Relaxed point defects in IrAlCl6 (Fdd2)

Each is one defect in a periodic cell, named by the atoms that it adds and removes. Nearby atoms may have rearranged, and its site needn't be the most stable one. Unless it was free, the lattice is the bulk crystal's, which may come from another functional.

One Cl vacancy (Al6Cl35Ir6, charge -1), loosely relaxed in r2SCAN+rVV10:
47
Lattice="0 -9.7931 0 0 -4.8965 10.294 -10.4134 -4.8965 0" pbc="T T T"
Cl -8.571 -9.801 0.052
Ir -10.356 -14.787 1.659
Cl -7.019 -12.127 1.744
Ir -6.954 -9.779 1.731
Ir -3.458 -4.917 1.707
Cl -10.333 -12.428 1.809
Cl -3.514 -7.27 1.835
Cl -3.4 -2.571 1.814
Cl -6.901 -7.423 1.869
Cl -10.406 -7.344 1.854
Cl -1.674 -9.974 3.262
Cl -5.143 -5.027 3.333
Cl -1.777 -4.802 3.338
Cl -8.774 -14.584 3.381
Cl -8.617 -9.946 3.361
Cl -5.252 -9.65 3.362
Al -5.208 -7.34 3.442
Al -1.714 -2.484 3.428
Al -8.627 -12.268 3.524
Cl -6.997 -12.407 5.001
Cl -3.299 -12.207 5.12
Cl -6.806 -7.221 5.133
Cl -0.145 -2.529 5.136
Cl -10.271 -12.037 5.182
Cl -3.64 -7.378 5.159
Cl -8.524 -9.644 6.814
Ir -1.718 -12.314 6.885
Ir -5.248 -7.284 6.89
Cl -1.637 -4.872 6.903
Cl -5.365 -14.717 6.964
Cl -1.792 -9.942 6.978
Cl -5.169 -9.649 6.978
Ir -8.881 -11.928 7.094
Cl -8.905 -14.308 7.22
Al -10.157 -10.126 8.352
Cl -6.971 -16.888 8.474
Cl -0.065 -12.517 8.524
Cl -3.433 -12.148 8.489
Cl -3.542 -7.466 8.506
Al -7.066 -14.533 8.584
Cl -7.091 -12.218 8.597
Al -3.476 -9.812 8.554
Cl -1.387 -15.086 10.109
Cl -5.407 -14.56 10.248
Cl -1.883 -9.756 10.248
Cl -8.731 -9.864 10.263
Cl -5.047 -9.872 10.266

One Al vacancy (Al5Cl36Ir6, charge -3), loosely relaxed in r2SCAN+rVV10:
47
Lattice="0 -9.7931 0 0 -4.8965 10.294 -10.4134 -4.8965 0" pbc="T T T"
Cl -1.681 -9.814 0.174
Cl -8.724 -4.874 0.176
Ir -6.937 -9.804 1.703
Ir -3.472 -4.885 1.702
Ir -10.409 -14.687 1.754
Cl -6.995 -12.148 1.789
Cl -6.891 -7.441 1.814
Cl -3.519 -7.247 1.814
Cl -3.415 -2.541 1.784
Cl -10.335 -12.339 1.853
Cl -0.076 -2.347 1.851
Cl -8.605 -9.929 3.341
Cl -5.24 -9.657 3.332
Cl -5.17 -5.029 3.331
Cl -1.806 -4.757 3.342
Cl -8.686 -14.562 3.421
Cl -1.723 -9.918 3.417
Al -5.205 -7.343 3.408
Al -8.668 -12.277 3.459
Al -1.743 -12.204 3.455
Cl -7.028 -12.295 5.067
Cl -10.234 -12.154 5.134
Cl -3.381 -12.189 5.066
Cl -3.626 -7.395 5.108
Cl -6.781 -7.296 5.11
Cl -0.175 -2.538 5.129
Cl -1.85 -4.756 6.843
Ir -8.645 -12.237 6.86
Ir -1.762 -12.246 6.858
Cl -8.554 -9.935 6.851
Ir -5.202 -7.346 6.865
Cl -5.273 -14.793 6.969
Cl -8.625 -14.646 6.97
Cl -1.779 -9.838 6.967
Cl -5.131 -9.693 6.966
Cl -6.89 -17.03 8.491
Al -6.995 -14.698 8.539
Cl -6.971 -12.403 8.496
Cl -10.279 -12.242 8.484
Cl -0.124 -12.242 8.478
Cl -3.436 -12.084 8.493
Al -3.411 -9.789 8.537
Cl -3.513 -7.455 8.489
Cl -5.364 -14.653 10.246
Cl -5.042 -9.835 10.241
Cl -8.532 -14.767 10.281
Cl -1.876 -9.72 10.281

One Al vacancy (Al5Cl36Ir6, charge -2, atomic moments summing to 0.9 μB), loosely relaxed in r2SCAN+rVV10:
47
Lattice="0 -9.7931 0 0 -4.8965 10.294 -10.4134 -4.8965 0" pbc="T T T"
Cl -1.65 -9.812 0.128
Cl -8.748 -4.884 0.133
Ir -10.408 -14.689 1.706
Ir -6.936 -9.809 1.709
Ir -3.474 -4.881 1.708
Cl -10.338 -12.339 1.831
Cl -6.99 -12.155 1.811
Cl -6.891 -7.45 1.812
Cl -3.518 -7.24 1.813
Cl -3.419 -2.535 1.806
Cl -0.068 -2.35 1.832
Cl -8.607 -9.933 3.347
Cl -5.238 -9.66 3.333
Cl -5.172 -5.026 3.332
Cl -1.803 -4.753 3.346
Cl -8.721 -14.561 3.408
Al -8.678 -12.267 3.449
Al -1.733 -12.211 3.445
Cl -1.695 -9.917 3.394
Al -5.205 -7.344 3.408
Cl -7.064 -12.318 5.099
Cl -3.345 -12.165 5.097
Cl -10.252 -12.147 5.135
Cl -3.624 -7.395 5.108
Cl -6.784 -7.297 5.11
Cl -0.157 -2.538 5.131
Ir -1.728 -12.254 6.88
Ir -8.678 -12.23 6.883
Cl -8.571 -9.949 6.867
Ir -5.203 -7.346 6.861
Cl -1.833 -4.743 6.86
Cl -5.278 -14.79 6.967
Cl -8.634 -14.632 6.969
Cl -1.773 -9.854 6.965
Cl -5.127 -9.695 6.966
Cl -6.896 -17.031 8.483
Cl -6.992 -12.401 8.508
Cl -10.308 -12.236 8.473
Cl -0.099 -12.246 8.472
Cl -3.415 -12.085 8.507
Cl -3.51 -7.455 8.482
Al -6.982 -14.707 8.552
Al -3.424 -9.779 8.55
Cl -5.045 -9.833 10.249
Cl -8.53 -14.778 10.282
Cl -5.363 -14.654 10.252
Cl -1.878 -9.708 10.282

One Ir vacancy (Al6Cl36Ir5, charge -3), loosely relaxed in r2SCAN+rVV10:
47
Lattice="0 -9.7931 0 0 -4.8965 10.294 -10.4134 -4.8965 0" pbc="T T T"
Ir -6.933 -9.788 1.734
Ir -3.482 -4.895 1.734
Cl -6.954 -12.125 1.801
Cl -3.462 -2.559 1.802
Cl -10.369 -12.159 1.854
Cl -6.905 -7.427 1.852
Cl -3.51 -7.257 1.852
Cl -0.048 -2.524 1.855
Al -8.783 -12.398 3.3
Al -1.633 -12.08 3.303
Cl -5.24 -9.653 3.345
Cl -5.176 -5.029 3.345
Cl -8.57 -14.548 3.384
Cl -8.538 -9.935 3.408
Cl -1.844 -9.928 3.388
Al -5.207 -7.341 3.411
Cl -1.878 -4.749 3.409
Cl -0.158 -12.265 5.136
Cl -10.254 -12.216 5.137
Cl -7.069 -12.239 5.144
Cl -3.342 -12.239 5.145
Cl -3.628 -7.401 5.133
Cl -6.784 -7.285 5.135
Ir -1.735 -12.251 6.851
Ir -8.675 -12.227 6.85
Cl -8.776 -9.899 6.897
Ir -5.205 -7.342 6.874
Cl -1.634 -4.786 6.894
Cl -5.241 -14.784 6.974
Cl -8.598 -14.597 6.979
Cl -1.81 -9.882 6.981
Cl -5.168 -9.694 6.975
Cl -6.885 -16.992 8.504
Cl -6.977 -12.36 8.495
Cl -0.045 -12.348 8.477
Cl -10.365 -12.131 8.477
Cl -3.432 -12.117 8.496
Cl -3.524 -7.484 8.503
Al -6.946 -14.662 8.583
Al -3.463 -9.815 8.584
Al -10.41 -9.791 8.801
Cl -1.695 -14.771 10.14
Cl -8.714 -9.71 10.141
Cl -8.509 -14.74 10.277
Cl -5.347 -14.606 10.261
Cl -5.065 -9.871 10.259
Cl -1.903 -9.736 10.279

One interstitial Cl atom (Al6Cl37Ir6, charge +1), loosely relaxed in r2SCAN+rVV10:
49
Lattice="0 -9.7931 0 0 -4.8965 10.294 -10.4134 -4.8965 0" pbc="T T T"
Cl -8.563 -9.815 0.043
Cl -5.401 -9.742 0.048
Cl -4.836 -5.485 0.009
Cl -6.951 -4.901 0.044
Ir -0.145 -9.663 1.717
Ir -3.411 -5.025 1.732
Cl -3.459 -2.66 1.708
Cl -0.107 -2.234 1.699
Ir -6.983 -9.785 1.794
Cl -7.084 -12.117 1.911
Cl -6.887 -7.455 1.933
Cl -3.438 -7.364 1.987
Cl -0.108 -7.323 1.958
Cl -8.876 -14.507 3.349
Cl -1.83 -9.929 3.289
Cl -1.722 -4.75 3.296
Al -1.776 -2.441 3.31
Cl -8.67 -9.876 3.429
Cl -5.305 -9.707 3.439
Cl -5.088 -5.074 3.367
Al -8.764 -12.181 3.506
Al -5.206 -7.403 3.527
Cl -3.379 -12.195 4.983
Cl -0.167 -2.481 4.978
Cl -7.161 -12.327 5.169
Cl -10.332 -12.153 5.212
Cl -3.635 -7.436 5.229
Cl -6.804 -7.257 5.189
Ir -1.769 -12.235 6.687
Cl -1.756 -9.877 6.805
Cl -1.783 -4.799 6.803
Ir -8.72 -12.221 6.918
Ir -5.245 -7.358 6.936
Cl -5.269 -14.806 7.035
Cl -8.686 -14.567 7.026
Cl -8.767 -9.861 7.006
Cl -5.196 -9.718 7.028
Cl -0.118 -12.331 8.321
Cl -3.42 -12.138 8.325
Al -3.347 -9.831 8.4
Al -0.188 -4.849 8.404
Cl -6.971 -16.969 8.514
Cl -6.991 -12.394 8.494
Al -6.981 -14.681 8.625
Cl -10.381 -12.014 8.58
Cl -3.591 -7.569 8.604
Cl -1.704 -14.624 10.205
Cl -1.852 -9.852 10.216
Cl -9.127 -9.235 10.28

One interstitial Cl atom (Al6Cl37Ir6, charge -1), loosely relaxed in r2SCAN+rVV10:
49
Lattice="0 -9.7931 0 0 -4.8965 10.294 -10.4134 -4.8965 0" pbc="T T T"
Cl -8.273 -9.816 0.108
Cl -4.934 -5.089 0.081
Cl -1.791 -5.018 0.062
Cl -4.849 -10.481 1.021
Ir -0.039 -9.889 1.594
Cl -0.011 -7.545 1.663
Cl -0.031 -2.455 1.702
Ir -3.367 -5.145 1.835
Cl -7.083 -12.327 1.936
Cl -3.309 -2.854 1.877
Ir -6.871 -9.995 2.026
Cl -3.506 -7.509 2.031
Cl -6.878 -7.634 2.141
Cl -1.716 -10.062 3.215
Cl -8.8 -14.686 3.255
Cl -8.884 -10.041 3.305
Al -8.863 -12.349 3.368
Cl -5.072 -5.175 3.444
Al -1.636 -2.578 3.397
Cl -1.709 -4.91 3.474
Al -5.189 -7.501 3.642
Cl -5.479 -9.804 3.907
Cl -0.118 -7.51 4.932
Cl -0.022 -2.483 5.017
Cl -7.306 -12.394 5.06
Cl -3.227 -12.143 5.087
Cl -3.579 -7.484 5.28
Cl -6.776 -7.204 5.348
Ir -8.947 -12.248 6.712
Cl -8.933 -9.888 6.744
Ir -1.607 -12.155 6.781
Cl -5.192 -14.711 6.925
Cl -1.725 -4.717 6.885
Cl -1.704 -9.812 6.981
Ir -5.146 -7.268 7.025
Cl -8.67 -14.566 7.065
Cl -5.167 -9.62 7.19
Cl -7.324 -12.115 8.247
Cl -10.361 -17.255 8.43
Cl -3.251 -12.058 8.351
Cl -0.146 -7.181 8.39
Al -0.053 -4.879 8.472
Al -6.822 -14.36 8.61
Cl -3.443 -7.466 8.644
Cl -6.725 -16.73 8.691
Al -3.376 -9.782 8.656
Cl -5.384 -13.2 9.746
Cl -1.634 -14.735 10.166
Cl -8.856 -9.801 10.151

One interstitial Al atom (Al7Cl36Ir6, charge +3), loosely relaxed in r2SCAN+rVV10:
49
Lattice="0 -9.7931 0 0 -4.8965 10.294 -10.4134 -4.8965 0" pbc="T T T"
Cl -1.593 -9.847 0.02
Cl -8.822 -4.847 0.022
Cl -6.836 -12.187 1.578
Cl -3.579 -2.506 1.579
Ir -6.9 -9.824 1.686
Ir -0.001 -9.794 1.748
Ir -3.514 -4.868 1.686
Cl -10.342 -12.338 1.845
Cl -6.906 -7.487 1.819
Cl -3.512 -7.206 1.818
Cl -0.074 -2.353 1.846
Cl -8.612 -9.979 3.275
Cl -5.228 -9.683 3.327
Cl -5.186 -5.01 3.327
Cl -1.804 -4.712 3.276
Cl -8.736 -14.512 3.378
Cl -1.681 -9.971 3.378
Al -5.208 -7.347 3.407
Al -8.943 -12.256 3.636
Al -1.474 -2.435 3.635
Cl -7.177 -12.273 5.093
Cl -3.237 -12.215 5.096
Cl -3.625 -7.354 5.118
Cl -6.788 -7.343 5.119
Cl -10.395 -7.46 5.267
Cl -0.021 -7.237 5.268
Ir -5.207 -7.347 6.823
Cl -5.348 -14.792 6.941
Cl -8.72 -14.607 6.928
Ir -1.682 -12.266 6.893
Ir -8.73 -12.221 6.892
Cl -1.693 -9.88 6.928
Cl -5.065 -9.695 6.941
Cl -8.726 -9.89 7.014
Cl -1.688 -4.805 7.014
Al -7.072 -14.553 8.428
Al -3.34 -9.934 8.428
Cl -6.967 -12.32 8.468
Cl -3.444 -12.167 8.47
Cl -0.048 -12.372 8.564
Cl -10.364 -12.115 8.563
Cl -3.597 -7.378 8.559
Cl -6.818 -7.312 8.557
Al 0 -4.899 8.628
Cl -8.465 -14.761 10.214
Cl -1.948 -9.724 10.215
Cl -5.253 -14.761 10.265
Cl -5.161 -9.725 10.264
Al -5.207 -7.347 10.292

One interstitial Al atom (Al7Cl36Ir6, charge +2, atomic moments summing to 0.9 μB), loosely relaxed in r2SCAN+rVV10:
49
Lattice="0 -9.7931 0 0 -4.8965 10.294 -10.4134 -4.8965 0" pbc="T T T"
Al -5.21 -12.234 0.006
Cl -1.592 -9.866 0.028
Cl -8.822 -4.83 0.029
Cl -6.835 -12.184 1.567
Cl -3.576 -2.504 1.567
Ir -6.907 -9.802 1.699
Ir -3.507 -4.881 1.693
Ir 0 -9.795 1.759
Cl -6.908 -7.455 1.817
Cl -3.508 -7.228 1.813
Cl -10.381 -12.343 1.856
Cl -0.034 -2.352 1.858
Cl -8.738 -9.987 3.33
Cl -5.22 -9.667 3.325
Cl -5.187 -5.021 3.329
Cl -1.707 -4.708 3.309
Cl -8.742 -14.474 3.386
Cl -1.674 -10.007 3.386
Al -5.21 -7.348 3.372
Al -1.436 -2.484 3.647
Al -8.985 -12.202 3.652
Cl -7.194 -12.259 5.096
Cl -3.221 -12.231 5.095
Cl -6.792 -7.351 5.102
Cl -3.624 -7.348 5.101
Cl -10.375 -7.415 5.308
Cl -0.045 -7.295 5.317
Ir -5.209 -7.349 6.802
Cl -5.354 -14.793 6.884
Ir -1.688 -12.26 6.909
Ir -8.725 -12.231 6.91
Cl -1.72 -9.885 6.946
Cl -5.064 -9.698 6.895
Cl -8.69 -14.606 6.95
Cl -8.737 -9.894 7.022
Cl -1.68 -4.803 7.025
Al -7.017 -14.571 8.467
Cl -6.944 -12.321 8.461
Cl -3.466 -12.162 8.464
Al -3.389 -9.915 8.462
Cl -3.586 -7.402 8.527
Cl -6.83 -7.298 8.528
Cl -0.064 -12.37 8.59
Cl -10.35 -12.118 8.591
Al 0 -4.9 8.641
Cl -5.187 -14.793 10.138
Cl -8.457 -14.745 10.206
Cl -5.204 -9.696 10.167
Cl -1.951 -9.735 10.205

One interstitial Ir atom (Al6Cl36Ir7, charge +3), loosely relaxed in r2SCAN+rVV10:
49
Lattice="0 -9.7931 0 0 -4.8965 10.294 -10.4134 -4.8965 0" pbc="T T T"
Cl -1.596 -9.857 0.032
Cl -8.818 -4.837 0.033
Cl -6.833 -12.143 1.618
Cl -3.58 -2.552 1.614
Ir -6.931 -9.8 1.697
Ir -3.483 -4.897 1.693
Ir -0.001 -9.793 1.757
Cl -6.915 -7.454 1.802
Cl -3.506 -7.243 1.799
Cl -10.352 -12.337 1.854
Cl -0.064 -2.353 1.854
Cl -8.638 -9.964 3.293
Cl -5.251 -9.673 3.327
Cl -5.166 -5.02 3.322
Cl -1.778 -4.727 3.29
Cl -8.738 -14.499 3.387
Cl -1.679 -9.984 3.385
Al -5.208 -7.347 3.38
Al -8.97 -12.246 3.655
Al -1.447 -2.446 3.654
Cl -7.19 -12.26 5.096
Cl -3.223 -12.23 5.096
Cl -3.621 -7.368 5.089
Cl -6.794 -7.323 5.09
Cl -10.376 -7.465 5.286
Cl -0.039 -7.23 5.288
Ir -5.208 -7.346 6.786
Cl -5.342 -14.788 6.93
Cl -8.727 -14.602 6.923
Ir -1.677 -12.27 6.9
Ir -8.736 -12.218 6.9
Cl -1.685 -9.885 6.92
Cl -5.069 -9.697 6.926
Cl -8.729 -9.888 7.029
Cl -1.684 -4.806 7.029
Al -7.079 -14.56 8.424
Al -3.333 -9.927 8.42
Cl -6.966 -12.324 8.468
Cl -3.447 -12.163 8.467
Cl -3.581 -7.401 8.512
Cl -6.833 -7.293 8.513
Cl -0.05 -12.371 8.578
Cl -10.365 -12.116 8.576
Al 0 -4.898 8.645
Cl -8.485 -14.761 10.213
Cl -1.929 -9.728 10.211
Ir -5.206 -7.343 10.233
Cl -5.29 -14.757 10.273
Cl -5.124 -9.724 10.271

One interstitial Ir atom (Al6Cl36Ir7, charge +2, atomic moments summing to 0.9 μB), loosely relaxed in r2SCAN+rVV10:
49
Lattice="0 -9.7931 0 0 -4.8965 10.294 -10.4134 -4.8965 0" pbc="T T T"
Cl -6.848 -12.053 1.633
Cl -3.566 -2.638 1.628
Ir -0.001 -9.794 1.712
Ir -6.965 -9.727 1.712
Ir -3.45 -4.965 1.71
Cl -10.337 -12.338 1.81
Cl -0.078 -2.353 1.813
Cl -6.949 -7.381 1.889
Cl -3.467 -7.311 1.89
Cl -8.729 -14.512 3.339
Cl -8.663 -9.97 3.319
Cl -1.685 -9.971 3.34
Cl -5.282 -9.657 3.348
Cl -5.134 -5.033 3.346
Cl -1.755 -4.719 3.319
Al -5.207 -7.345 3.425
Al -8.923 -12.252 3.596
Al -1.493 -2.438 3.598
Cl -7.171 -12.284 5.071
Cl -3.243 -12.202 5.074
Cl -3.621 -7.395 5.137
Cl -6.792 -7.297 5.138
Cl -10.397 -7.41 5.227
Cl -0.018 -7.287 5.226
Ir -5.207 -7.346 6.838
Ir -1.686 -12.27 6.864
Ir -8.728 -12.219 6.861
Cl -5.292 -14.784 6.965
Cl -8.663 -14.59 6.958
Cl -8.743 -9.88 6.967
Cl -1.749 -9.899 6.959
Cl -5.119 -9.703 6.962
Cl -1.671 -4.816 6.968
Cl -6.986 -12.269 8.428
Cl -3.428 -12.218 8.429
Al -7.001 -14.522 8.511
Cl -0.047 -12.378 8.531
Cl -10.368 -12.112 8.527
Al -3.412 -9.965 8.512
Cl -6.839 -17.022 8.555
Cl -3.577 -7.465 8.558
Al 0 -4.9 8.592
Cl -8.519 -14.676 10.234
Cl -1.894 -9.811 10.235
Cl -1.595 -14.756 10.281
Cl -5.377 -14.444 10.266
Cl -5.036 -10.043 10.264
Cl -8.819 -9.734 10.281
Ir -5.209 -7.347 10.277

Cl in place of one Al atom (Al5Cl37Ir6, charge -2), loosely relaxed in r2SCAN+rVV10:
48
Lattice="0 -9.7931 0 0 -4.8965 10.294 -10.4134 -4.8965 0" pbc="T T T"
Cl -8.873 -4.827 0.125
Cl -1.911 -9.713 0.663
Ir -6.899 -9.808 1.694
Ir -3.468 -4.885 1.691
Cl -6.956 -12.147 1.791
Cl -6.87 -7.445 1.795
Cl -3.519 -7.223 1.827
Cl -3.404 -2.542 1.768
Cl -0.062 -2.307 1.833
Ir -10.381 -14.644 1.861
Cl -10.303 -12.302 1.916
Cl -8.559 -9.909 3.348
Cl -5.198 -9.651 3.316
Cl -5.142 -5.022 3.344
Cl -1.76 -4.743 3.293
Cl -8.588 -14.55 3.37
Al -1.718 -12.198 3.43
Al -5.21 -7.341 3.412
Al -8.586 -12.235 3.48
Cl -1.626 -9.899 3.603
Cl -3.376 -12.182 5.007
Cl -6.966 -12.274 5.08
Cl -10.167 -12.201 5.141
Cl -3.62 -7.421 5.108
Cl -6.783 -7.307 5.096
Cl -0.099 -2.5 5.068
Cl -1.734 -4.733 6.534
Ir -1.723 -12.2 6.752
Cl -8.525 -14.682 6.913
Ir -8.583 -12.285 6.867
Cl -8.582 -9.975 6.912
Cl -1.794 -9.852 6.942
Cl -5.165 -9.736 6.946
Ir -5.212 -7.389 6.85
Cl -5.206 -14.834 6.974
Cl -0.081 -12.153 8.374
Cl -3.424 -12.107 8.385
Cl -6.883 -17.059 8.488
Al -6.951 -14.731 8.534
Cl -10.207 -12.424 8.489
Cl -6.913 -12.439 8.5
Al -3.456 -9.834 8.523
Cl -3.553 -7.546 8.487
Cl -1.754 -14.792 8.801
Cl -5.322 -14.682 10.244
Cl -5.054 -9.891 10.249
Cl -8.494 -14.786 10.273
Cl -1.888 -9.758 10.253

Cl in place of one Al atom (Al5Cl37Ir6, charge -4), loosely relaxed in r2SCAN+rVV10:
48
Lattice="0 -9.7931 0 0 -4.8965 10.294 -10.4134 -4.8965 0" pbc="T T T"
Cl -4.8 -4.719 0.017
Cl -8.751 -4.943 0.195
Cl -1.709 -9.642 0.353
Cl -1.635 -5.473 0.447
Ir -6.924 -9.776 1.495
Cl -6.977 -12.126 1.557
Cl -6.887 -7.419 1.572
Ir -10.376 -14.706 1.847
Cl -10.243 -12.393 1.826
Cl -3.592 -7.288 1.837
Ir -3.392 -4.953 1.895
Cl -3.415 -12.394 2.119
Cl -0.036 -2.371 2.074
Cl -8.586 -9.915 3.132
Cl -5.261 -9.675 3.153
Al -8.542 -12.251 3.329
Al -5.339 -7.352 3.302
Cl -5.292 -5.029 3.302
Cl -8.589 -14.539 3.42
Cl -1.637 -9.903 3.564
Al -1.712 -12.219 3.668
Cl -1.845 -4.81 3.656
Cl -6.852 -12.183 4.826
Cl -7.013 -7.392 4.814
Cl -10.112 -12.046 4.989
Cl -3.776 -7.429 4.981
Cl -0.127 -12.31 5.294
Cl -3.34 -12.062 5.263
Ir -8.468 -12.107 6.644
Cl -8.448 -9.809 6.636
Ir -5.434 -7.326 6.633
Cl -5.429 -14.735 6.675
Cl -8.632 -14.505 6.794
Cl -5.165 -9.613 6.928
Ir -1.723 -12.091 7.019
Cl -1.654 -9.683 7.073
Cl -1.898 -4.598 7.084
Cl -10.062 -12.05 8.216
Cl -3.828 -7.216 8.169
Cl -7.063 -16.939 8.298
Al -6.996 -14.617 8.344
Cl -6.841 -12.317 8.315
Cl -0.056 -12.118 8.604
Cl -3.405 -11.78 8.567
Al -2.96 -9.363 8.889
Cl -1.846 -7.709 9.819
Cl -5.35 -14.632 10.038
Cl -8.532 -14.64 10.094

Cl in place of one Al atom (Al5Cl37Ir6, charge -1, atomic moments summing to 0.9 μB), loosely relaxed in r2SCAN+rVV10:
48
Lattice="0 -9.7931 0 0 -4.8965 10.294 -10.4134 -4.8965 0" pbc="T T T"
Cl -8.912 -4.852 0.082
Cl -1.911 -9.706 0.646
Ir -6.898 -9.811 1.704
Ir -3.468 -4.883 1.697
Ir -10.388 -14.648 1.843
Cl -6.946 -12.155 1.817
Cl -6.873 -7.452 1.799
Cl -3.517 -7.22 1.83
Cl -3.41 -2.537 1.777
Cl -0.062 -2.309 1.816
Cl -10.314 -12.303 1.905
Cl -5.202 -9.655 3.323
Cl -5.142 -5.018 3.346
Cl -1.76 -4.735 3.296
Cl -8.598 -14.553 3.357
Al -1.721 -12.199 3.415
Cl -8.558 -9.921 3.361
Al -5.207 -7.338 3.414
Al -8.603 -12.241 3.454
Cl -1.616 -9.892 3.587
Cl -3.356 -12.161 5.026
Cl -0.084 -2.485 5.048
Cl -7.015 -12.303 5.129
Cl -10.188 -12.198 5.148
Cl -3.62 -7.418 5.113
Cl -6.787 -7.305 5.103
Cl -1.702 -4.718 6.513
Ir -1.694 -12.194 6.745
Cl -8.526 -14.646 6.906
Ir -8.625 -12.263 6.904
Cl -8.586 -9.999 6.933
Cl -1.787 -9.849 6.938
Cl -5.158 -9.735 6.941
Ir -5.21 -7.387 6.85
Cl -5.211 -14.828 6.978
Cl -0.027 -12.173 8.316
Cl -3.395 -12.109 8.386
Cl -6.89 -17.06 8.482
Cl -10.217 -12.427 8.487
Cl -6.936 -12.432 8.523
Al -3.462 -9.831 8.535
Cl -3.551 -7.543 8.486
Al -6.926 -14.746 8.558
Cl -1.735 -14.792 8.803
Cl -8.491 -14.807 10.273
Cl -5.32 -14.676 10.254
Cl -5.053 -9.895 10.252
Cl -1.887 -9.758 10.253

Cl in place of one Al atom (Al5Cl37Ir6, charge -3, atomic moments summing to 0.9 μB), loosely relaxed in r2SCAN+rVV10:
48
Lattice="0 -9.7931 0 0 -4.8965 10.294 -10.4134 -4.8965 0" pbc="T T T"
Cl -4.795 -4.72 0.02
Cl -8.791 -4.945 0.145
Cl -1.7 -9.624 0.32
Cl -1.637 -5.46 0.453
Ir -6.927 -9.777 1.496
Cl -6.973 -12.13 1.575
Cl -6.888 -7.423 1.574
Ir -10.382 -14.702 1.806
Cl -10.253 -12.387 1.811
Cl -3.593 -7.283 1.84
Ir -3.395 -4.95 1.902
Cl -3.413 -12.388 2.129
Cl -0.025 -2.368 2.06
Cl -8.591 -9.917 3.134
Cl -5.27 -9.678 3.157
Al -8.553 -12.243 3.316
Al -5.34 -7.353 3.307
Cl -5.293 -5.024 3.305
Cl -8.611 -14.54 3.397
Cl -1.61 -9.899 3.551
Al -1.699 -12.223 3.656
Cl -1.847 -4.804 3.663
Cl -7.015 -7.385 4.823
Cl -6.887 -12.206 4.859
Cl -10.13 -12.042 4.989
Cl -3.774 -7.434 4.981
Cl -0.111 -12.316 5.296
Cl -3.307 -12.041 5.284
Cl -8.455 -9.819 6.64
Ir -5.429 -7.336 6.631
Cl -5.42 -14.739 6.682
Ir -8.502 -12.095 6.666
Cl -8.631 -14.49 6.786
Cl -5.176 -9.625 6.909
Ir -1.694 -12.104 7.04
Cl -1.642 -9.701 7.073
Cl -1.886 -4.587 7.104
Cl -10.089 -12.032 8.212
Cl -3.819 -7.231 8.162
Cl -7.064 -16.945 8.293
Cl -6.859 -12.315 8.324
Al -6.98 -14.631 8.354
Cl -0.037 -12.131 8.599
Cl -3.388 -11.783 8.576
Al -2.955 -9.359 8.909
Cl -1.828 -7.699 9.821
Cl -5.348 -14.635 10.044
Cl -8.533 -14.649 10.088

Cl in place of one Ir atom (Al6Cl37Ir5, charge -2), loosely relaxed in r2SCAN+rVV10:
48
Lattice="0 -9.7931 0 0 -4.8965 10.294 -10.4134 -4.8965 0" pbc="T T T"
Cl -8.488 -9.82 0.029
Cl -5.094 -4.989 0.021
Cl -9.626 -6.311 0.985
Cl -6.908 -12.131 1.818
Ir -6.875 -9.795 1.755
Ir -3.499 -4.913 1.764
Cl -3.465 -2.572 1.803
Cl -10.311 -12.14 1.869
Cl -6.818 -7.444 1.896
Cl -3.472 -7.263 1.904
Cl -0.122 -3.038 2.044
Cl -1.727 -9.996 3.2
Al -8.723 -12.368 3.33
Cl -5.182 -9.67 3.37
Cl -5.167 -5.038 3.393
Cl -8.48 -14.509 3.488
Al -1.848 -12.111 3.458
Cl -8.446 -9.951 3.465
Al -5.162 -7.356 3.474
Cl -1.945 -4.757 3.494
Cl -10.249 -12.199 5.109
Cl -0.228 -12.184 5.136
Cl -3.456 -12.134 5.148
Cl -7.025 -12.206 5.205
Cl -3.614 -7.409 5.2
Cl -6.777 -7.288 5.157
Ir -8.695 -12.179 6.84
Ir -1.817 -12.171 6.836
Cl -8.842 -9.839 6.832
Cl -1.723 -4.715 6.782
Ir -5.226 -7.316 6.914
Cl -5.257 -14.753 6.992
Cl -8.619 -14.537 7.012
Cl -1.871 -9.821 6.994
Cl -5.233 -9.663 7.027
Cl -0.102 -12.273 8.412
Cl -0.06 -7.147 8.357
Cl -6.919 -16.937 8.518
Cl -7.034 -12.296 8.532
Cl -3.499 -12.082 8.484
Al -6.95 -14.603 8.603
Al -3.526 -9.784 8.61
Cl -3.574 -7.464 8.573
Al -0.143 -4.817 8.566
Cl -1.768 -14.654 9.995
Cl -8.744 -9.495 9.968
Cl -5.329 -14.577 10.261
Cl -1.939 -9.77 10.286

Cl in place of one Ir atom (Al6Cl37Ir5, charge -4), loosely relaxed in r2SCAN+rVV10:
48
Lattice="0 -9.7931 0 0 -4.8965 10.294 -10.4134 -4.8965 0" pbc="T T T"
Cl -5.314 -9.867 0.106
Cl -8.441 -9.761 0.13
Cl -8.576 -5.86 0.356
Ir -3.579 -4.98 1.593
Cl -3.577 -2.646 1.56
Cl -0.261 -2.808 1.737
Cl -3.537 -7.334 1.783
Ir -6.892 -9.85 1.896
Cl -6.813 -7.53 1.935
Cl -6.954 -12.169 2.137
Cl -0.12 -7.174 2.375
Cl -1.896 -10.019 3.122
Cl -5.258 -5.074 3.227
Al -1.832 -2.391 3.158
Al -5.143 -7.371 3.446
Cl -2.095 -4.804 3.351
Cl -5.203 -9.68 3.494
Al -8.802 -12.356 3.632
Cl -8.501 -9.857 3.585
Cl -8.643 -14.518 3.652
Cl -3.609 -12.221 4.83
Cl -0.34 -2.529 4.922
Cl -3.558 -7.35 5.075
Cl -6.745 -7.212 5.151
Cl -10.273 -12.175 5.445
Cl -7.11 -12.158 5.368
Ir -1.977 -12.278 6.559
Cl -1.958 -4.793 6.565
Cl -1.947 -9.886 6.766
Ir -5.135 -7.306 6.849
Cl -5.213 -9.658 6.872
Cl -5.213 -14.77 7.065
Cl -8.556 -14.648 7.101
Ir -8.694 -12.294 7.125
Cl -8.889 -9.959 7.369
Cl -0.323 -12.256 8.087
Cl -3.588 -12.147 8.273
Al -3.488 -9.869 8.443
Cl -3.456 -7.529 8.457
Cl -6.77 -7.257 8.468
Cl -6.873 -12.461 8.62
Al -6.906 -14.73 8.694
Cl -10.408 -12.463 8.656
Al -9.904 -9.626 9.44
Cl -1.529 -14.692 10.007
Cl -5.129 -9.944 10.096
Cl -8.991 -17.619 10.164
Cl -1.97 -9.918 10.167
